Relaxed structures from a DFT study of In on Ga's site at the coherent twin boundary on (111) in GaSb (F-43m)

They can include metastable forms and reference structures, such as a clean host or a free molecule. Learned potentials proposed many of the starting structures, and made any amorphous part.

A guest at one site (Ga119InSb120), relaxed in r2SCAN:
240
Lattice="13.009 -7.5107 0 0 15.0215 0 0 0 35.4334" pbc="T T T"
Sb 6.505 -3.756 2.637
Sb 10.841 -3.756 2.638
Sb 0 0 2.639
Sb 4.336 0 2.638
Sb 8.673 0 2.63
Sb 2.168 3.755 2.638
Sb 6.504 3.755 2.637
Sb 10.841 3.756 2.638
Sb 0 7.511 2.637
Sb 4.336 7.511 2.63
Sb 8.673 7.51 2.638
Sb 2.168 11.266 2.638
Ga 8.673 -5.007 3.521
Ga 2.168 -1.251 3.523
Ga 6.507 -1.251 3.516
Ga 10.839 -1.25 3.516
Ga 0.001 2.503 3.523
Ga 4.337 2.504 3.521
Ga 8.673 2.501 3.516
Ga 2.171 6.261 3.516
Ga 6.503 6.26 3.516
Ga 10.842 6.259 3.523
Ga 0 10.015 3.521
Ga 4.337 10.012 3.516
Sb 8.672 -5.007 6.174
Sb 2.168 -1.252 6.176
Sb 6.508 -1.251 6.168
Sb 10.837 -1.248 6.167
Sb -0.001 2.505 6.176
Sb 4.335 2.503 6.174
Sb 8.67 2.499 6.167
Sb 2.17 6.263 6.167
Sb 6.499 6.26 6.167
Sb 10.838 6.258 6.176
Sb -0.001 10.015 6.174
Sb 4.337 10.01 6.167
Ga 4.344 -2.508 7.046
Ga -0.001 5.017 7.046
Ga 8.664 5.003 7.046
Ga 10.84 -6.258 7.065
Ga 8.674 -2.503 7.061
Ga 2.168 1.253 7.065
Ga 6.503 1.251 7.061
Ga 10.84 1.254 7.061
Ga 4.334 5.007 7.061
Ga 2.168 8.765 7.061
Ga 6.505 8.762 7.061
Ga 0 12.518 7.065
Sb 10.838 -6.258 9.737
Sb 4.35 -2.513 9.713
Sb 8.674 -2.503 9.734
Sb 13.007 -2.484 9.713
Sb 6.5 1.249 9.734
Sb 2.166 1.252 9.737
Sb 10.837 1.255 9.734
Sb 4.331 5.007 9.734
Sb 8.654 4.998 9.712
Sb 13.007 5.007 9.737
Sb 2.167 8.766 9.734
Sb 6.504 8.76 9.734
Ga 13.006 -4.983 10.595
Ga 6.505 -1.254 10.623
Ga 10.838 -1.248 10.622
Ga 4.334 2.504 10.624
Ga 8.666 2.501 10.623
Ga 13.006 2.503 10.624
Ga 10.817 6.247 10.595
Ga 2.165 6.263 10.622
Ga 6.498 6.257 10.622
Ga 4.337 10.012 10.623
Ga 8.669 10.015 10.624
Ga 2.186 13.757 10.595
Sb 13.007 -4.882 13.234
Sb 2.273 -1.313 13.234
Sb 10.732 6.198 13.234
Sb 8.675 -5.009 13.277
Sb 6.525 -1.259 13.276
Sb 10.835 -1.229 13.276
Sb 4.331 2.502 13.277
Sb 8.653 2.489 13.276
Sb 13.007 2.508 13.277
Sb 2.171 6.282 13.276
Sb 6.481 6.252 13.276
Sb 4.352 10 13.276
In 13.006 -7.51 14.166
Ga 6.508 -3.758 14.164
Ga 10.823 -3.722 14.163
Ga 4.37 -0.003 14.162
Ga 8.671 0.001 14.166
Ga 13.007 0.007 14.164
Ga 10.818 3.726 14.162
Ga 2.182 3.788 14.162
Ga 6.496 3.752 14.164
Ga 4.334 7.511 14.166
Ga 8.634 7.508 14.163
Ga 2.186 11.237 14.163
Sb 6.505 -3.756 16.82
Sb 10.841 -3.755 16.82
Sb 4.335 -0.001 16.82
Sb 8.672 0 16.821
Sb 2.166 3.756 16.82
Sb 6.502 3.755 16.82
Sb 10.839 3.756 16.82
Sb -0.001 7.513 16.819
Sb 4.335 7.511 16.821
Sb 8.672 7.51 16.82
Sb 2.168 11.267 16.82
Sb -0.001 0 16.955
Ga 10.821 -6.248 17.738
Ga 4.337 -2.505 17.706
Ga 8.672 -2.504 17.706
Ga 13.008 -2.501 17.705
Ga 2.185 1.262 17.739
Ga 6.502 1.251 17.706
Ga 10.839 1.253 17.706
Ga 4.334 5.006 17.706
Ga 8.669 5.006 17.705
Ga 13.007 4.985 17.739
Ga 2.167 8.764 17.706
Ga 6.504 8.761 17.706
Sb 10.828 -6.252 20.386
Sb 4.337 -2.504 20.361
Sb 8.671 -2.504 20.362
Sb 2.181 1.259 20.386
Sb 6.505 1.253 20.362
Sb 10.841 1.25 20.362
Sb 0 5.007 20.361
Sb 4.338 5.007 20.362
Sb 8.672 5.007 20.361
Sb 2.167 8.761 20.362
Sb 6.503 8.764 20.362
Sb 0 12.503 20.386
Ga 2.169 -1.253 21.249
Ga 6.503 -1.251 21.245
Ga 10.839 -1.253 21.245
Ga -0.001 2.505 21.249
Ga 8.673 2.503 21.245
Ga 2.168 6.257 21.245
Ga 6.504 6.26 21.245
Ga 10.838 6.257 21.249
Ga 4.334 10.013 21.245
Ga 8.661 -5.002 21.261
Ga 4.346 2.509 21.261
Ga -0.001 10.002 21.261
Sb 8.668 -5.005 23.91
Sb 2.17 -1.253 23.902
Sb 6.505 -1.252 23.899
Sb 10.841 -1.253 23.899
Sb 0.001 2.505 23.902
Sb 4.342 2.506 23.91
Sb 8.674 2.503 23.899
Sb 2.169 6.258 23.899
Sb 6.506 6.259 23.899
Sb 10.84 6.258 23.902
Sb 0.001 10.008 23.91
Sb 4.337 10.014 23.899
Ga 6.5 -3.754 24.793
Ga 10.84 -3.755 24.789
Ga 0 -0.001 24.787
Ga 4.338 -0.001 24.789
Ga 8.673 -0.001 24.787
Ga 2.169 3.755 24.789
Ga 6.509 3.757 24.793
Ga 10.841 3.753 24.789
Ga 0 7.505 24.793
Ga 4.336 7.51 24.787
Ga 8.672 7.51 24.789
Ga 2.169 11.264 24.789
Sb 6.505 -3.755 27.463
Sb 10.843 -3.755 27.46
Sb 0.002 0 27.459
Sb 4.339 -0.001 27.46
Sb 8.675 0 27.459
Sb 2.17 3.755 27.46
Sb 6.508 3.756 27.463
Sb 10.843 3.755 27.46
Sb 0.002 7.508 27.463
Sb 4.338 7.51 27.459
Sb 8.674 7.51 27.46
Sb 2.17 11.265 27.46
Ga 8.675 -5.007 28.346
Ga 2.171 -1.252 28.347
Ga 6.507 -1.251 28.348
Ga 10.843 -1.252 28.348
Ga 0.003 2.503 28.347
Ga 4.339 2.504 28.346
Ga 8.676 2.503 28.348
Ga 2.172 6.259 28.348
Ga 6.507 6.26 28.348
Ga 10.844 6.259 28.347
Ga 0.003 10.014 28.346
Ga 4.338 10.014 28.348
Sb 8.674 -5.008 30.996
Sb 2.169 -1.253 30.998
Sb 6.506 -1.252 30.998
Sb 10.842 -1.253 30.998
Sb 0.001 2.503 30.997
Sb 4.337 2.503 30.996
Sb 8.674 2.502 30.998
Sb 2.17 6.258 30.998
Sb 6.506 6.258 30.998
Sb 10.842 6.258 30.997
Sb 0.001 10.014 30.996
Sb 4.338 10.013 30.998
Ga 10.843 -6.259 31.88
Ga 4.338 -2.504 31.88
Ga 8.675 -2.505 31.88
Ga 2.17 1.251 31.88
Ga 6.506 1.252 31.88
Ga 10.843 1.252 31.88
Ga 0.002 5.007 31.88
Ga 4.338 5.006 31.88
Ga 8.675 5.007 31.88
Ga 2.169 8.762 31.88
Ga 6.507 8.762 31.88
Ga 0.002 12.517 31.88
Sb 10.842 -6.26 34.534
Sb 4.337 -2.504 34.534
Sb 8.674 -2.505 34.533
Sb 2.169 1.251 34.534
Sb 6.504 1.251 34.533
Sb 10.842 1.252 34.533
Sb 0.001 5.007 34.534
Sb 4.337 5.006 34.533
Sb 8.674 5.007 34.534
Sb 2.168 8.763 34.533
Sb 6.506 8.762 34.533
Sb 0.001 12.518 34.534
Ga 6.506 -3.756 35.417
Ga 10.843 -3.756 35.418
Ga 0.001 0 35.418
Ga 4.337 0 35.418
Ga 8.674 0 35.412
Ga 2.169 3.755 35.418
Ga 6.506 3.755 35.417
Ga 10.842 3.756 35.418
Ga 0.001 7.511 35.417
Ga 4.338 7.511 35.412
Ga 8.675 7.51 35.418
Ga 2.169 11.266 35.418

A guest at one site (Ga119InSb120), relaxed in r2SCAN:
240
Lattice="13.009 -7.5107 0 0 15.0215 0 0 0 35.4334" pbc="T T T"
Sb 6.503 -3.754 2.642
Sb 10.84 -3.756 2.642
Sb 4.336 0.002 2.642
Sb 8.673 0 2.644
Sb 2.169 3.755 2.642
Sb 6.506 3.757 2.642
Sb 10.842 3.755 2.642
Sb 0 7.509 2.642
Sb 4.336 7.511 2.644
Sb 8.673 7.512 2.642
Sb 2.167 11.266 2.642
Sb 0 0 2.776
Ga 8.671 -5.005 3.528
Ga 6.504 -1.25 3.528
Ga 10.841 -1.253 3.528
Ga 4.339 2.505 3.528
Ga 8.674 2.505 3.528
Ga 2.169 6.258 3.528
Ga 6.506 6.26 3.528
Ga 0 10.012 3.528
Ga 4.336 10.015 3.528
Ga 2.187 -1.262 3.56
Ga 0 2.525 3.56
Ga 10.823 6.249 3.56
Sb 8.672 -5.007 6.182
Sb 2.181 -1.259 6.206
Sb 6.505 -1.253 6.182
Sb 10.841 -1.25 6.182
Sb 0 2.519 6.206
Sb 4.336 2.504 6.182
Sb 8.671 2.504 6.182
Sb 2.167 6.26 6.182
Sb 6.503 6.258 6.182
Sb 10.827 6.252 6.206
Sb 0 10.014 6.182
Sb 4.338 10.014 6.182
Ga 10.84 -6.257 7.074
Ga 4.347 -2.509 7.086
Ga 8.674 -2.502 7.07
Ga 2.17 1.253 7.074
Ga 6.505 1.251 7.07
Ga 10.84 1.253 7.07
Ga 0 5.02 7.086
Ga 4.335 5.008 7.07
Ga 8.663 5.002 7.086
Ga 2.17 8.764 7.07
Ga 6.505 8.761 7.07
Ga 0 12.516 7.074
Sb 10.839 -6.259 9.746
Sb 8.673 -2.504 9.743
Sb 2.168 1.252 9.746
Sb 6.503 1.251 9.743
Sb 10.839 1.252 9.743
Sb 4.335 5.007 9.743
Sb 2.168 8.763 9.743
Sb 6.504 8.761 9.743
Sb -0.001 12.517 9.746
Sb 4.34 -2.507 9.754
Sb -0.001 5.012 9.754
Sb 8.667 5.004 9.754
Ga 13.008 -5.007 10.631
Ga 2.168 -1.253 10.631
Ga 6.506 -1.252 10.634
Ga 10.837 -1.25 10.634
Ga 4.336 2.503 10.632
Ga 8.67 2.5 10.634
Ga 13.008 2.502 10.631
Ga 2.169 6.261 10.634
Ga 6.5 6.259 10.634
Ga 10.838 6.258 10.631
Ga 4.336 10.01 10.634
Ga 8.67 10.014 10.632
Sb 8.672 -5.007 13.282
Sb 2.168 -1.252 13.282
Sb 6.506 -1.251 13.285
Sb 10.84 -1.251 13.285
Sb 0 2.504 13.282
Sb 4.337 2.504 13.282
Sb 8.673 2.502 13.285
Sb 2.17 6.26 13.285
Sb 6.503 6.26 13.285
Sb 10.841 6.259 13.282
Sb 0 10.014 13.282
Sb 4.336 10.013 13.285
Ga 6.504 -3.756 14.165
Ga 10.84 -3.756 14.165
Ga 0 0 14.165
Ga 4.336 0 14.165
Ga 8.672 0 14.17
Ga 2.168 3.755 14.165
Ga 6.504 3.755 14.165
Ga 10.841 3.755 14.165
Ga 0 7.51 14.165
Ga 4.336 7.51 14.17
Ga 8.672 7.511 14.165
Ga 2.168 11.266 14.165
Sb 6.504 -3.755 16.819
Sb 10.841 -3.756 16.819
Sb 0 0 16.819
Sb 4.336 0 16.819
Sb 8.673 0 16.822
Sb 2.168 3.755 16.819
Sb 6.505 3.756 16.819
Sb 10.841 3.755 16.819
Sb 0 7.51 16.819
Sb 4.337 7.511 16.822
Sb 8.673 7.511 16.819
Sb 2.168 11.266 16.819
Ga 10.84 -6.259 17.702
Ga 4.336 -2.504 17.702
Ga 8.672 -2.505 17.702
Ga 2.168 1.251 17.702
Ga 6.504 1.252 17.702
Ga 10.841 1.252 17.702
Ga 0 5.006 17.702
Ga 4.336 5.006 17.702
Ga 8.673 5.007 17.702
Ga 2.167 8.762 17.702
Ga 6.505 8.763 17.702
Ga 0 12.517 17.702
Sb 10.841 -6.259 20.356
Sb 4.336 -2.504 20.356
Sb 8.673 -2.504 20.356
Sb 2.169 1.252 20.356
Sb 6.505 1.252 20.356
Sb 10.842 1.252 20.356
Sb 0 5.007 20.356
Sb 4.337 5.006 20.356
Sb 8.673 5.007 20.356
Sb 2.168 8.762 20.356
Sb 6.505 8.763 20.356
Sb 0 12.518 20.356
Ga 8.673 -5.008 21.24
Ga 2.168 -1.252 21.239
Ga 6.504 -1.251 21.237
Ga 10.84 -1.253 21.237
Ga 0 2.503 21.239
Ga 4.336 2.503 21.24
Ga 8.673 2.503 21.237
Ga 2.169 6.258 21.237
Ga 6.504 6.259 21.237
Ga 10.841 6.259 21.239
Ga 0 10.014 21.24
Ga 4.335 10.013 21.237
Sb 8.673 -5.007 23.892
Sb 2.168 -1.252 23.891
Sb 6.505 -1.25 23.889
Sb 10.84 -1.253 23.889
Sb 0.001 2.503 23.891
Sb 4.338 2.504 23.892
Sb 8.675 2.503 23.889
Sb 2.17 6.258 23.889
Sb 6.505 6.261 23.889
Sb 10.842 6.259 23.891
Sb 0.001 10.013 23.892
Sb 4.335 10.013 23.889
Ga 6.501 -3.754 24.773
Ga 10.841 -3.756 24.778
Ga 0 0 24.781
Ga 4.336 -0.001 24.778
Ga 8.673 0 24.779
Ga 2.168 3.755 24.778
Ga 6.508 3.757 24.773
Ga 10.841 3.755 24.778
Ga 0 7.506 24.773
Ga 4.336 7.51 24.779
Ga 8.673 7.51 24.779
Ga 2.168 11.266 24.778
Sb 6.498 -3.75 27.443
Sb 10.841 -3.756 27.45
Sb 4.337 0.001 27.45
Sb 2.17 3.755 27.45
Sb 6.514 3.76 27.443
Sb 10.843 3.755 27.45
Sb 0.001 7.502 27.443
Sb 8.674 7.512 27.45
Sb 2.168 11.266 27.45
Sb 0.001 0 27.453
Sb 8.674 0 27.451
Sb 4.338 7.511 27.451
Ga 8.665 -5.001 28.323
Ga 2.17 -1.251 28.341
Ga 10.842 -1.253 28.338
Ga 6.505 -1.249 28.338
Ga 0.002 2.505 28.341
Ga 4.348 2.51 28.323
Ga 8.677 2.505 28.338
Ga 2.171 6.257 28.338
Ga 6.508 6.261 28.338
Ga 10.843 6.259 28.341
Ga 0.002 10.004 28.323
Ga 4.336 10.015 28.338
Sb 8.657 -4.998 30.969
Sb 2.169 -1.252 30.993
Sb 10.84 -1.255 30.991
Sb 6.503 -1.249 30.99
Sb 0 2.504 30.993
Sb 4.353 2.513 30.969
Sb 8.676 2.504 30.99
Sb 2.17 6.256 30.99
Sb 6.507 6.261 30.991
Sb 10.841 6.259 30.993
Sb 0 9.996 30.969
Sb 4.334 10.015 30.99
Ga 10.821 -6.247 31.847
Ga 2.19 1.264 31.846
Ga 0.001 12.494 31.846
Ga 4.338 -2.504 31.877
Ga 8.67 -2.502 31.875
Ga 10.842 1.248 31.874
Ga 6.509 1.254 31.875
Ga 0.001 5.008 31.877
Ga 4.341 5.009 31.874
Ga 8.673 5.007 31.877
Ga 2.169 8.759 31.875
Ga 6.502 8.765 31.874
Sb 10.734 -6.197 34.489
Sb 4.333 -2.501 34.533
Sb 8.656 -2.489 34.531
Sb 10.836 1.229 34.531
Sb 2.275 1.314 34.488
Sb 6.526 1.259 34.531
Sb 0 5.003 34.532
Sb 4.354 5.022 34.531
Sb 8.677 5.009 34.533
Sb 2.173 8.74 34.531
Sb 6.483 8.77 34.531
Sb 0 12.394 34.488
Ga 6.5 -3.752 35.42
Ga 10.821 -3.725 35.418
In 0.001 0 35.421
Ga 4.373 0.003 35.418
Ga 8.673 0 35.422
Ga 10.826 3.723 35.419
Ga 2.189 3.785 35.419
Ga 6.511 3.759 35.42
Ga 0.001 7.505 35.42
Ga 4.337 7.511 35.422
Ga 8.637 7.514 35.418
Ga 2.184 11.234 35.418
